Relaxed surfaces of Al2HgSiAs4 (Pmn21)

Miller indices refer to the conventional cell with roughly a = 8.1 Å, b = 6.9 Å, c = 6.6 Å. A slab's termination, or an adsorbate's site, needn't be the most stable one. Unless it was free, the lattice is the bulk crystal's, which may come from another functional.

A (110) slab (8 Al, 16 As, 4 Hg and 4 Si atoms), relaxed in r2SCAN:
32
Lattice="6.6568 0 0 0 10.6764 0 0 0 23.7098" pbc="T T F"
As 0.532 2.585 6.995
Hg 2.951 1.898 7.47
As 4.268 10.359 7.451
Al 6.418 0.567 8.08
As 0.856 6.13 8.254
As 4.357 3.912 8.828
Si 0.106 3.974 8.846
Al 3.134 5.973 9.007
As 1.077 9.702 9.396
Si 3.438 9.899 9.579
Al 0.091 7.557 10.087
As 4.278 7.765 10.12
Al 3.422 3.035 10.937
As 0.943 3.19 10.909
Hg 0.06 0.693 11.22
As 4.069 0.683 11.332
As 0.741 6.89 12.377
Hg 3.388 6.88 12.49
As 4.271 4.383 12.801
Al 0.094 4.538 12.773
Al 3.42 0.016 13.623
As 0.949 10.485 13.59
Si 0.11 8.351 14.131
As 4.406 8.548 14.314
Al 6.462 1.6 14.703
Si 3.434 3.599 14.864
As 1.028 3.661 14.882
As 4.184 1.444 15.456
Al 3.089 7.006 15.63
Hg 6.279 5.675 16.24
As 0.94 7.891 16.259
As 3.861 4.989 16.715

A (010) slab (8 Al, 16 As, 4 Hg and 4 Si atoms), relaxed in r2SCAN:
32
Lattice="6.6568 0 0 0 8.1402 0 0 0 25.8894" pbc="T T F"
As 3.725 0 6.752
As 4.33 4.07 7.305
Hg 6.139 0 7.53
Si 6.482 4.07 7.93
Al 3.456 1.915 8.245
Al 3.456 6.225 8.245
As 0.939 2.11 8.351
As 0.939 6.03 8.351
As 4.248 1.904 10.597
As 4.248 6.236 10.597
Al 0.06 2.028 10.685
Al 0.06 6.112 10.685
As 1.052 0 11.627
Si 3.424 0 11.696
Hg 3.352 4.07 11.818
As 0.729 4.07 11.912
As 4.057 0 13.977
Hg 0.023 0 14.072
Si 0.095 4.07 14.194
As 4.38 4.07 14.262
Al 3.388 2.042 15.204
Al 3.388 6.098 15.204
As 0.92 2.166 15.292
As 0.92 5.974 15.292
As 4.267 1.96 17.539
As 4.267 6.18 17.539
Al 0.128 2.155 17.644
Al 0.128 5.985 17.644
Si 3.154 0 17.959
Hg 2.811 4.07 18.36
As 1.001 0 18.585
As 0.397 4.07 19.137

A (230) slab (24 Al, 48 As, 12 Hg and 12 Si atoms), relaxed in r2SCAN:
96
Lattice="6.6568 0 0 0 28.0581 0 0 0 26.2001" pbc="T T F"
As 4.241 7.397 6.937
As 0.885 2.921 7.024
As 0.522 10.288 7.067
As 4.393 0.602 7.249
Hg 2.96 9.592 7.44
Al 6.399 8.104 7.738
Al 3.187 2.619 7.771
Si 6.565 1.027 7.863
As 3.757 24.941 8.74
As 1.058 6.346 8.763
Si 3.417 6.519 8.925
As 4.288 4.326 9.008
As 0.844 13.539 8.992
As 4.238 17.901 9.006
Al 0.085 4.128 9.065
Si 0.095 11.307 9.146
As 4.345 11.267 9.143
As 0.589 20.762 9.11
Al 3.474 27.307 9.144
As 0.948 27.501 9.112
Hg 6.159 25.142 9.511
Hg 3.062 20.159 9.558
Al 3.126 13.268 9.699
Al 6.421 18.583 9.757
As 1.069 16.845 10.824
Hg 0.05 7.619 10.938
As 4.053 7.594 10.929
Al 3.4 9.986 11.032
As 0.922 10.129 11.014
Si 3.433 17.03 11.007
Al 3.402 24.091 10.998
Hg 3.382 2.935 11.129
Al 0.088 14.597 11.071
As 4.276 14.826 11.114
As 4.254 0.442 11.175
Al 0.067 0.599 11.15
As 0.739 2.987 11.162
Si 0.056 21.704 11.183
As 4.34 21.822 11.25
As 0.936 23.894 11.275
Hg 0.042 18.1 12.944
Al 3.37 6.465 13.006
As 4.053 18.128 13.018
As 1.039 27.383 12.997
Si 0.088 4.167 13.108
As 0.895 6.368 13.12
As 4.246 10.975 13.105
Al 0.066 11.077 13.103
Al 3.395 20.524 13.097
As 0.918 20.625 13.095
As 4.224 25.232 13.08
Si 3.416 27.433 13.092
As 4.368 4.218 13.203
As 0.725 13.472 13.182
Al 0.041 25.136 13.194
Hg 3.37 13.5 13.256
As 4.265 7.707 14.925
As 1.012 9.779 14.95
As 4.067 0.556 15.038
Al 3.395 2.943 15.05
As 0.926 3.1 15.025
Si 3.384 9.896 15.017
Hg 0.053 0.607 15.071
As 0.947 16.774 15.086
Al 3.417 17.003 15.129
Al 0.074 7.509 15.202
Si 0.105 14.57 15.193
As 4.25 21.471 15.187
Al 0.071 21.615 15.168
As 0.725 24.007 15.271
Hg 3.379 23.982 15.262
As 4.397 14.755 15.376
Al 3.093 13.018 16.443
Al 6.454 18.333 16.501
Hg 6.391 11.441 16.642
Hg 2.831 6.459 16.689
As 4.276 4.1 17.088
Al 0.145 4.294 17.056
As 3.917 10.838 17.09
As 1.016 20.333 17.057
Si 3.423 20.293 17.054
Al 3.414 27.473 17.135
As 0.91 13.699 17.194
As 4.172 18.062 17.208
As 0.959 27.275 17.192
Si 0.088 25.081 17.275
As 4.386 25.255 17.437
As 0.428 6.66 17.46
Si 3.237 2.515 18.337
Al 6.515 0.923 18.429
Al 3.071 23.496 18.462
Hg 6.289 22.009 18.76
As 1.065 2.941 18.951
As 3.851 21.312 19.133
As 4.213 0.621 19.176
As 0.913 24.204 19.263

A (120) slab (16 Al, 32 As, 8 Hg and 8 Si atoms), relaxed in r2SCAN:
64
Lattice="6.6568 0 0 0 17.6854 0 0 0 26.1756" pbc="T T F"
As 4.391 1.403 7.146
As 0.884 3.725 7.185
As 4.216 8.201 7.604
Si 6.563 1.752 7.808
Al 3.183 3.344 7.905
As 0.578 11.004 8.053
As 3.758 15.22 8.192
Al 6.4 8.771 8.439
Hg 3.058 10.386 8.451
As 0.949 0.037 8.87
Al 3.474 17.524 8.872
Hg 6.166 15.339 8.97
As 4.288 4.908 9.313
As 1.052 6.935 9.333
Al 0.086 4.693 9.352
Si 3.415 7.1 9.485
Si 0.046 11.708 10.222
As 4.33 11.821 10.321
Al 3.395 14.111 10.331
As 0.928 13.869 10.575
As 4.249 0.787 11.025
Al 0.062 0.939 11.027
Hg 3.379 3.277 11.245
As 0.734 3.311 11.302
Hg 0.03 7.92 11.636
As 4.039 7.941 11.61
Al 3.379 10.312 12.004
As 0.905 10.411 11.993
As 4.224 15 12.526
Al 0.042 14.873 12.64
As 1.034 17.133 12.71
Si 3.411 17.179 12.801
Si 0.083 4.253 13.375
As 4.362 4.299 13.465
Al 3.371 6.559 13.536
As 0.896 6.432 13.649
As 4.233 11.022 14.182
Al 0.051 11.12 14.172
Hg 3.359 13.512 14.54
As 0.711 13.491 14.565
As 4.062 0.436 14.873
Hg 0.05 0.47 14.93
Al 3.391 2.808 15.149
As 0.921 2.959 15.15
As 4.257 7.563 15.601
Al 0.066 7.321 15.844
As 1.002 9.611 15.855
Si 3.374 9.724 15.953
Si 0.087 14.333 16.691
As 4.38 14.497 16.843
Al 3.414 16.739 16.823
As 0.96 16.524 16.862
Hg 2.838 6.093 17.205
As 4.277 3.71 17.305
Al 0.146 3.908 17.304
Hg 6.386 11.046 17.725
Al 3.072 12.661 17.737
As 0.43 6.212 17.983
As 3.906 10.428 18.123
Al 6.512 0.402 18.271
Si 3.234 1.995 18.368
As 0.888 13.231 18.571
As 4.212 0.021 18.991
As 1.062 2.343 19.03
